Relaxed structures: Ni(111) on ZnTiO3(10−14) (ilmenite structure)

The metal film is strained to fit the substrate, and the learned potential PET-MAD placed it. DFT then relaxed the substrate's upper half and the film's two nearest planes, with the rest of the film rigid.

The substrate's slab alone (48 O, 16 Ti and 16 Zn atoms), relaxed in r2SCAN+rVV10:
80
Lattice="-2.8452 4.1839 0 -12.3048 -8.3677 0 0 0 28.8637" pbc="T T F"
O -12.955 -4.591 5.5
O -6.802 -0.407 5.5
O -10.509 -6.246 6.19
O -4.356 -2.062 6.19
O -9.512 -1.215 6.198
O -3.359 2.969 6.198
Ti -14.453 -4.013 6.454
Ti -8.301 0.171 6.454
Zn -11.468 -1.832 6.655
Zn -5.315 2.352 6.655
Ti -11.852 -5.19 6.8
Ti -5.7 -1.007 6.8
O -12.923 -6.884 7.012
Zn -8.736 -2.823 7.048
O -6.77 -2.7 7.012
Zn -2.583 1.361 7.048
O -10.775 -3.585 7.207
O -4.623 0.599 7.207
O -13.549 -4.4 7.992
O -7.396 -0.216 7.992
O -8.632 -4.707 8.17
O -2.479 -0.523 8.17
O -11.32 -5.554 8.869
O -5.168 -1.37 8.869
O -9.208 -2.211 8.982
O -3.055 1.973 8.982
Ti -10.333 -4.007 9.166
Ti -4.18 0.177 9.166
Zn -13.379 -6.072 9.307
Zn -7.227 -1.888 9.307
Zn -13.509 -3.128 9.562
Zn -7.356 1.056 9.562
Ti -10.485 -1.034 9.673
Ti -4.332 3.15 9.673
O -11.561 -2.799 9.889
O -5.409 1.385 9.889
O -6.612 -3.672 9.955
O -0.46 0.512 9.955
O -9.285 -4.438 10.688
O -3.132 -0.254 10.688
O -13.393 -4.826 10.913
O -7.241 -0.642 10.913
O -9.921 -1.447 11.619
O -3.769 2.737 11.619
O -11.132 -6.493 11.696
O -4.98 -2.309 11.696
Ti -12.204 -8.265 11.91
Ti -6.052 -4.081 11.91
Zn -9.183 -6.172 12.02
Zn -3.031 -1.988 12.02
Zn -9.31 -3.233 12.266
Zn -3.158 0.951 12.266
Ti -12.353 -5.287 12.426
Ti -6.201 -1.104 12.426
O -7.332 -2.9 12.594
O -1.18 1.284 12.594
O -11.364 -3.739 12.718
O -5.212 0.445 12.718
O -14.065 -4.59 13.418
O -7.912 -0.406 13.418
O -9.14 -4.896 13.589
O -2.987 -0.712 13.589
O -11.916 -5.709 14.378
O -5.764 -1.526 14.378
Zn -7.805 -2.289 14.531
Zn -1.652 1.895 14.531
O -9.769 -2.41 14.579
O -3.616 1.774 14.579
Ti -10.838 -4.101 14.785
Ti -4.686 0.082 14.785
Zn -11.226 -7.464 14.933
Zn -5.073 -3.28 14.933
Ti -8.237 -5.281 15.129
Ti -2.085 -1.097 15.129
O -7.028 -3.894 15.386
O -12.184 -3.05 15.395
O -0.876 0.29 15.386
O -6.032 1.133 15.395
O -9.736 -4.705 16.084
O -3.583 -0.521 16.084

The strained film alone (56 Ni atoms), relaxed in r2SCAN+rVV10:
56
Lattice="-2.8452 4.1839 0 -12.3048 -8.3677 0 0 0 28.8637" pbc="T T F"
Ni -13.048 -6.868 18.389
Ni -10.477 -6.868 18.389
Ni -14.471 -4.776 18.389
Ni -11.9 -4.776 18.389
Ni -9.329 -4.776 18.389
Ni -10.752 -2.684 18.389
Ni -8.181 -2.684 18.389
Ni -5.61 -2.684 18.389
Ni -9.604 -0.593 18.389
Ni -7.033 -0.593 18.389
Ni -4.462 -0.593 18.389
Ni -1.891 -0.593 18.389
Ni -5.885 1.499 18.389
Ni -3.314 1.499 18.389
Ni -11.764 -6.208 20.348
Ni -9.193 -6.208 20.348
Ni -13.186 -4.116 20.348
Ni -10.615 -4.116 20.348
Ni -8.045 -4.116 20.348
Ni -9.467 -2.024 20.348
Ni -6.897 -2.024 20.348
Ni -4.326 -2.024 20.348
Ni -8.319 0.068 20.348
Ni -5.748 0.068 20.348
Ni -3.178 0.068 20.348
Ni -0.607 0.068 20.348
Ni -4.6 2.159 20.348
Ni -2.03 2.159 20.348
Ni -11.63 -7.642 22.316
Ni -13.053 -5.55 22.316
Ni -10.482 -5.55 22.316
Ni -11.904 -3.458 22.316
Ni -9.334 -3.458 22.316
Ni -6.763 -3.458 22.316
Ni -10.756 -1.366 22.316
Ni -8.186 -1.366 22.316
Ni -5.615 -1.366 22.316
Ni -3.044 -1.366 22.316
Ni -7.037 0.726 22.316
Ni -4.467 0.726 22.316
Ni -1.896 0.726 22.316
Ni -3.319 2.818 22.316
Ni -12.961 -6.945 24.317
Ni -10.39 -6.945 24.317
Ni -14.384 -4.853 24.317
Ni -11.813 -4.853 24.317
Ni -9.242 -4.853 24.317
Ni -10.665 -2.761 24.317
Ni -8.094 -2.761 24.317
Ni -5.523 -2.761 24.317
Ni -9.517 -0.669 24.317
Ni -6.946 -0.669 24.317
Ni -4.375 -0.669 24.317
Ni -1.804 -0.669 24.317
Ni -5.798 1.423 24.317
Ni -3.227 1.423 24.317
